Relaxed structures: P4/mmm NbIr(110) on F-43m CdSe(100)

5 cells of NbIr(110) on 4 of CdSe(100), with [1-1-2] along [01-1]; the film is strained by +0.2% and −4.2% in the plane and +3.1% along its normal. The learned potential PET-MAD placed the film on the substrate, for up to three pairs of terminations. DFT then relaxed up to 6 Å on each side of the interface, with the rest of the substrate held and the rest of the film rigid, and the same atoms of each slab alone.

The interface (32 Cd, 30 Ir, 30 Nb and 32 Se atoms), relaxed in r2SCAN+rVV10:
124
Lattice="0 8.6421 0 -8.6421 0 0 0 0 50.4" pbc="T T F"
Se -6.499 4.314 7.162
Se -2.178 8.635 7.162
Cd -2.158 1.644 9.035
Cd -6.486 2.676 9.046
Cd -6.479 5.965 9.035
Cd -2.165 6.997 9.046
Se -4.322 2.162 10.492
Se -0.007 2.163 10.499
Se -4.329 6.485 10.499
Se -0.001 6.483 10.492
Cd -8.619 0.001 12.039
Cd -4.342 0.005 12.042
Cd -4.298 4.322 12.039
Cd -0.021 4.327 12.042
Se -6.482 0 13.56
Se -2.16 0 13.56
Se -6.482 4.321 13.56
Se -2.16 4.321 13.56
Cd -6.482 2.16 15.088
Cd -2.16 2.16 15.088
Cd -6.482 6.482 15.088
Cd -2.16 6.482 15.088
Se -4.321 2.16 16.616
Se 0 2.16 16.616
Se -4.321 6.482 16.616
Se 0 6.482 16.616
Cd -4.321 0 18.143
Cd 0 0 18.143
Cd -4.321 4.321 18.143
Cd 0 4.321 18.143
Se -6.482 0 19.671
Se -2.16 0 19.671
Se -6.482 4.321 19.671
Se -2.16 4.321 19.671
Cd -6.482 2.16 21.199
Cd -2.16 2.16 21.199
Cd -6.482 6.482 21.199
Cd -2.16 6.482 21.199
Se -4.321 2.16 22.726
Se 0 2.16 22.726
Se -4.321 6.482 22.726
Se 0 6.482 22.726
Cd -4.321 0 24.254
Cd 0 0 24.254
Cd -4.321 4.321 24.254
Cd 0 4.321 24.254
Se -6.482 0 25.782
Se -2.16 0 25.782
Se -6.482 4.321 25.782
Se -2.16 4.321 25.782
Cd -6.501 2.117 27.323
Cd -2.201 2.19 27.296
Cd -6.465 6.524 27.321
Cd -2.125 6.452 27.295
Se -0.071 1.766 28.802
Se -4.351 2.521 28.824
Se -8.617 6.13 28.824
Se -4.253 6.885 28.8
Cd -3.639 0.487 30.325
Cd -7.884 3.811 30.288
Cd -5.089 4.846 30.288
Cd -0.695 8.163 30.323
Se -6.486 0 31.146
Se -2.163 4.321 31.149
Ir -2.166 0.001 32.673
Nb -3.129 2.429 32.735
Nb -1.2 6.215 32.735
Nb -8.312 1.05 32.763
Nb -6.479 4.305 32.786
Nb -4.662 7.589 32.761
Ir -5.628 1.634 32.901
Ir -0.445 3.547 32.856
Ir -3.884 5.096 32.855
Ir -7.347 7.011 32.902
Ir -3.899 0.791 34.834
Ir -7.35 2.608 34.83
Ir -2.165 4.322 34.845
Ir -5.625 6.031 34.826
Ir -0.434 7.85 34.836
Nb -1.353 1.757 34.881
Nb -4.729 3.437 34.912
Nb -8.241 5.205 34.908
Nb -2.98 6.886 34.881
Nb -6.486 8.64 34.953
Ir -2.167 0 36.933
Nb -8.244 0.899 36.936
Ir -5.62 1.715 36.926
Nb -3.02 2.574 36.924
Ir -0.443 3.468 36.935
Nb -6.487 4.321 36.933
Ir -3.889 5.174 36.935
Nb -1.313 6.069 36.925
Ir -7.354 6.926 36.925
Nb -4.732 7.743 36.935
Nb -6.489 0 39.01
Ir -3.894 0.865 39.008
Nb -1.303 1.728 39.01
Ir -7.351 2.593 39.008
Nb -4.76 3.457 39.01
Ir -2.166 4.322 39.008
Nb -8.217 5.185 39.01
Ir -5.623 6.05 39.008
Nb -3.032 6.914 39.01
Ir -0.437 7.779 39.008
Ir -2.165 0.002 41.091
Nb -8.217 0.862 41.089
Ir -5.622 1.73 41.091
Nb -3.032 2.59 41.089
Ir -0.436 3.459 41.091
Nb -6.489 4.319 41.089
Ir -3.893 5.187 41.091
Nb -1.303 6.047 41.089
Ir -7.35 6.915 41.091
Nb -4.76 7.775 41.089
Ir -3.895 0.864 43.093
Ir -7.352 2.592 43.093
Ir -2.167 4.321 43.093
Ir -5.624 6.049 43.093
Ir -0.438 7.778 43.093
Nb -1.3 1.723 43.221
Nb -4.756 3.452 43.221
Nb -8.213 5.18 43.221
Nb -3.028 6.909 43.221
Nb -6.485 8.637 43.221

The strained slab of P4/mmm NbIr(110) alone (30 Ir and 30 Nb atoms), relaxed in r2SCAN+rVV10:
60
Lattice="0 8.6421 0 -8.6421 0 0 0 0 24" pbc="T T F"
Nb -8.084 0.988 6.744
Nb -2.904 2.736 6.732
Nb -6.35 4.431 6.735
Nb -1.195 6.196 6.738
Nb -4.647 7.884 6.736
Ir -5.659 1.682 6.919
Ir -0.474 3.406 6.921
Ir -3.933 5.149 6.921
Ir -7.395 6.847 6.918
Ir -2.224 8.609 6.92
Ir -3.899 0.869 8.894
Nb -1.297 1.686 8.931
Ir -7.35 2.591 8.893
Nb -4.751 3.415 8.94
Ir -2.167 4.324 8.891
Nb -8.213 5.141 8.933
Ir -5.627 6.043 8.895
Nb -3.031 6.877 8.938
Ir -0.443 7.777 8.888
Nb -6.484 8.594 8.932
Nb -8.216 0.867 10.971
Ir -5.631 1.719 10.969
Nb -3.032 2.598 10.973
Ir -0.446 3.447 10.966
Nb -6.49 4.324 10.977
Ir -3.902 5.177 10.969
Nb -1.307 6.055 10.973
Ir -7.362 6.902 10.966
Nb -4.763 7.784 10.97
Ir -2.174 8.635 10.968
Nb -6.494 0.001 13.048
Ir -3.899 0.866 13.046
Nb -1.308 1.73 13.048
Ir -7.356 2.595 13.046
Nb -4.765 3.458 13.048
Ir -2.171 4.323 13.046
Nb -8.222 5.187 13.048
Ir -5.628 6.051 13.046
Nb -3.037 6.915 13.048
Ir -0.442 7.78 13.046
Ir -2.17 0.003 15.128
Nb -8.222 0.863 15.127
Ir -5.626 1.732 15.128
Nb -3.037 2.591 15.127
Ir -0.441 3.46 15.128
Nb -6.494 4.32 15.127
Ir -3.898 5.188 15.128
Nb -1.308 6.048 15.127
Ir -7.355 6.917 15.128
Nb -4.765 7.777 15.127
Ir -3.9 0.865 17.131
Ir -7.357 2.594 17.131
Ir -2.172 4.322 17.131
Ir -5.629 6.051 17.131
Ir -0.443 7.779 17.131
Nb -1.304 1.725 17.259
Nb -4.761 3.453 17.259
Nb -8.218 5.182 17.259
Nb -3.033 6.91 17.259
Nb -6.49 8.639 17.259

The interface (32 Cd, 30 Ir, 30 Nb and 32 Se atoms), relaxed in r2SCAN+rVV10:
124
Lattice="0 8.6421 0 -8.6421 0 0 0 0 48" pbc="T T F"
Cd -4.329 4.314 6.91
Cd -0.008 8.635 6.91
Se -2.452 -0.001 7.028
Se -6.773 4.32 7.028
Se -1.885 4.318 7.028
Se -6.205 8.639 7.028
Cd -6.486 2.158 8.585
Cd -2.165 2.159 8.588
Cd -6.486 6.48 8.588
Cd -2.165 6.479 8.585
Se -0.004 2.148 10.135
Se -4.327 2.174 10.136
Se -4.325 6.469 10.135
Se -0.006 6.495 10.136
Cd -4.321 0 11.652
Cd 0 0 11.652
Cd -4.321 4.321 11.652
Cd 0 4.321 11.652
Se -6.482 0 13.18
Se -2.16 0 13.18
Se -6.482 4.321 13.18
Se -2.16 4.321 13.18
Cd -6.482 2.16 14.707
Cd -2.16 2.16 14.707
Cd -6.482 6.482 14.707
Cd -2.16 6.482 14.707
Se -4.321 2.16 16.235
Se 0 2.16 16.235
Se -4.321 6.482 16.235
Se 0 6.482 16.235
Cd -4.321 0 17.763
Cd 0 0 17.763
Cd -4.321 4.321 17.763
Cd 0 4.321 17.763
Se -6.482 0 19.291
Se -2.16 0 19.291
Se -6.482 4.321 19.291
Se -2.16 4.321 19.291
Cd -6.482 2.16 20.818
Cd -2.16 2.16 20.818
Cd -6.482 6.482 20.818
Cd -2.16 6.482 20.818
Se -4.321 2.16 22.346
Se 0 2.16 22.346
Se -4.321 6.482 22.346
Se 0 6.482 22.346
Cd -4.321 0 23.874
Cd 0 0 23.874
Cd -4.321 4.321 23.874
Cd 0 4.321 23.874
Se -6.507 4.11 25.345
Se -6.486 8.634 25.323
Se -2.177 0.471 25.425
Se -2.109 4.147 25.482
Cd -2.032 6.649 26.106
Cd -6.563 6.335 26.667
Cd -6.498 2.067 27.019
Se -4.175 6.43 27.769
Se -0.061 6.756 28.134
Cd -2.591 0.72 28.204
Cd -1.707 4.462 28.359
Cd -5.394 0.012 28.64
Se -4.605 3.267 28.645
Se -8.598 1.65 28.663
Nb -7.721 5.431 30.296
Nb -4.266 6.491 30.432
Ir -0.337 3.259 30.475
Nb -0.991 8.189 30.521
Nb -6.687 1.718 30.579
Nb -2.996 3.071 30.719
Ir -5.498 4.163 30.737
Ir -3.554 0.53 30.766
Ir -6.743 7.744 30.825
Ir -1.806 5.704 30.925
Nb -1.8 1.43 32.747
Ir -4.615 2.31 32.699
Nb -7.261 3.344 32.73
Ir -6.227 5.82 32.739
Ir -2.764 7.495 32.747
Ir -7.905 0.687 32.774
Nb -3.696 4.955 32.834
Nb -0.114 6.737 32.751
Nb -5.269 8.382 32.816
Ir -1.177 4.043 32.889
Ir -3.631 0.627 34.825
Ir -5.41 4.068 34.825
Nb -7.981 4.974 34.819
Ir -7.073 7.566 34.832
Nb -1.069 8.394 34.849
Nb -6.251 1.527 34.912
Ir -0.182 2.345 34.878
Nb -2.829 3.187 34.853
Ir -1.91 5.813 34.866
Nb -4.486 6.631 34.908
Ir -7.97 0.627 36.931
Nb -1.92 1.493 36.934
Ir -4.513 2.356 36.931
Nb -7.105 3.221 36.934
Ir -1.056 4.084 36.931
Nb -3.648 4.95 36.934
Ir -6.242 5.812 36.931
Nb -0.192 6.678 36.934
Ir -2.785 7.541 36.931
Nb -5.377 8.407 36.934
Ir -3.65 0.626 39.014
Nb -6.239 1.493 39.013
Ir -0.193 2.354 39.014
Nb -2.782 3.221 39.013
Ir -5.379 4.083 39.014
Nb -7.967 4.95 39.013
Ir -1.922 5.811 39.014
Nb -4.51 6.678 39.013
Ir -7.107 7.54 39.014
Nb -1.053 8.407 39.013
Ir -7.969 0.628 41.017
Ir -4.512 2.357 41.017
Ir -1.056 4.085 41.017
Ir -6.241 5.813 41.017
Ir -2.784 7.542 41.017
Nb -1.915 1.489 41.145
Nb -7.1 3.218 41.145
Nb -3.643 4.946 41.145
Nb -0.187 6.675 41.145
Nb -5.372 8.403 41.145
